Relaxed structures: P42/mnm FeF2(101) on P212121 BaSiO3(001)

1 cell of FeF2(101) on 1 of BaSiO3(001), with [010] along [100]; the film is strained by −1.1% and −2.1% in the plane and +1.7% along its normal. The learned potential PET-MAD placed the film on the substrate, for up to three pairs of terminations. DFT then relaxed up to 6 Å on each side of the interface, with the rest of the substrate held and the rest of the film rigid, and the same atoms of each slab alone.

The interface (6 Ba, 36 F, 18 Fe, 18 O and 6 Si atoms), relaxed in r2SCAN+rVV10:
84
Lattice="4.5694 0 0 0 5.5765 0 0 0 56" pbc="T T F"
O 3.473 2.272 7.373
Ba 1.258 3.793 7.664
O 3.467 5.154 8.16
Si 3.771 1.128 8.43
O 0.84 1.173 8.81
O 3.126 1.515 9.94
Si 1.502 1.656 10.258
O 1.205 3.227 10.447
Ba 3.545 4.535 11.114
O 1.159 0.664 11.463
O 3.412 3.43 13.497
Ba 1.054 1.756 13.82
O 3.398 0.448 14.408
Si 3.098 4.471 14.671
O 1.476 4.358 15.04
O 3.761 4.007 16.129
Si 0.814 3.893 16.498
O 1.114 2.341 16.761
Ba 3.339 1.032 17.349
O 1.127 4.935 17.672
O 3.481 2.15 19.734
Ba 1.233 3.76 19.974
O 3.441 5.11 20.494
Si 3.751 1.057 20.868
O 0.787 1.086 21.311
O 3.068 1.448 22.339
Si 1.463 1.677 22.725
O 1.258 3.268 22.753
Ba 3.617 4.462 23.302
O 1.053 0.793 23.989
F 3.866 2.869 25.374
F 3.415 0.028 25.582
Fe 0.439 1.168 25.931
Fe 2.646 3.938 26.427
F 1.167 5.03 26.979
F 1.659 2.245 27.063
F 4.016 1.04 28.06
F 3.544 3.807 28.222
Fe 0.361 4.977 28.947
Fe 2.656 2.092 28.966
F 1.719 0.474 29.826
F 1.311 3.28 29.789
F 3.655 1.889 30.844
F 3.991 4.678 30.846
Fe 2.68 0.289 31.7
Fe 0.395 3.077 31.7
F 1.371 1.479 32.556
F 1.706 4.265 32.556
F 3.991 2.77 33.592
F 3.655 5.557 33.59
Fe 0.395 1.169 34.446
Fe 2.68 3.957 34.446
F 1.706 2.357 35.302
F 1.371 5.147 35.302
F 3.991 0.862 36.338
F 3.655 3.649 36.337
Fe 2.68 2.049 37.192
Fe 0.395 4.838 37.192
F 1.706 0.449 38.048
F 1.371 3.24 38.048
F 3.655 1.741 39.083
F 3.991 4.53 39.084
Fe 2.68 0.142 39.938
Fe 0.395 2.93 39.938
F 1.371 1.332 40.794
F 1.706 4.118 40.794
F 3.991 2.623 41.83
F 3.655 5.41 41.829
Fe 0.395 1.022 42.685
Fe 2.68 3.81 42.685
F 1.706 2.21 43.54
F 1.371 5 43.54
F 4.026 0.89 44.505
F 3.624 3.677 44.505
Fe 2.715 2.102 45.349
Fe 0.364 4.891 45.349
F 1.757 0.503 46.102
F 1.323 3.292 46.099
F 3.596 1.986 47.229
F 4.055 4.777 47.23
Fe 2.54 0.34 47.949
Fe 0.541 3.128 47.945
F 1.295 1.571 48.773
F 1.784 4.358 48.773

The strained slab of P42/mnm FeF2(101) alone (36 F and 18 Fe atoms), relaxed in r2SCAN+rVV10:
54
Lattice="4.5694 0 0 0 5.5765 0 0 0 38.4" pbc="T T F"
F 3.581 0.14 7.44
F 4.058 2.926 7.44
Fe 0.279 1.307 8.264
Fe 2.792 4.095 8.263
F 1.758 2.362 9.037
F 1.312 5.149 9.037
F 4.042 1.055 10.167
F 3.599 3.843 10.167
Fe 2.657 2.194 10.966
Fe 0.414 4.982 10.966
F 1.732 0.565 11.831
F 1.34 3.354 11.831
F 3.653 2.06 12.851
F 3.99 4.849 12.852
Fe 2.678 0.46 13.707
Fe 0.394 3.248 13.707
F 1.369 1.65 14.562
F 1.704 4.436 14.563
F 3.653 0.152 15.597
F 3.99 2.941 15.598
Fe 0.394 1.34 16.453
Fe 2.678 4.128 16.453
F 1.704 2.528 17.309
F 1.369 5.319 17.308
F 3.99 1.033 18.345
F 3.653 3.82 18.343
Fe 2.678 2.22 19.199
Fe 0.394 5.009 19.199
F 1.704 0.62 20.055
F 1.369 3.411 20.055
F 3.653 1.913 21.089
F 3.99 4.702 21.091
Fe 2.678 0.313 21.945
Fe 0.394 3.101 21.945
F 1.369 1.503 22.801
F 1.704 4.289 22.801
F 3.653 0.004 23.835
F 3.99 2.794 23.837
Fe 0.394 1.193 24.691
Fe 2.678 3.981 24.691
F 1.704 2.381 25.547
F 1.369 5.171 25.547
F 4.024 1.061 26.512
F 3.623 3.848 26.511
Fe 2.713 2.273 27.356
Fe 0.362 5.063 27.356
F 1.756 0.674 28.108
F 1.321 3.463 28.106
F 3.595 2.157 29.236
F 4.053 4.948 29.236
Fe 2.539 0.511 29.955
Fe 0.54 3.3 29.952
F 1.294 1.742 30.779
F 1.783 4.529 30.78
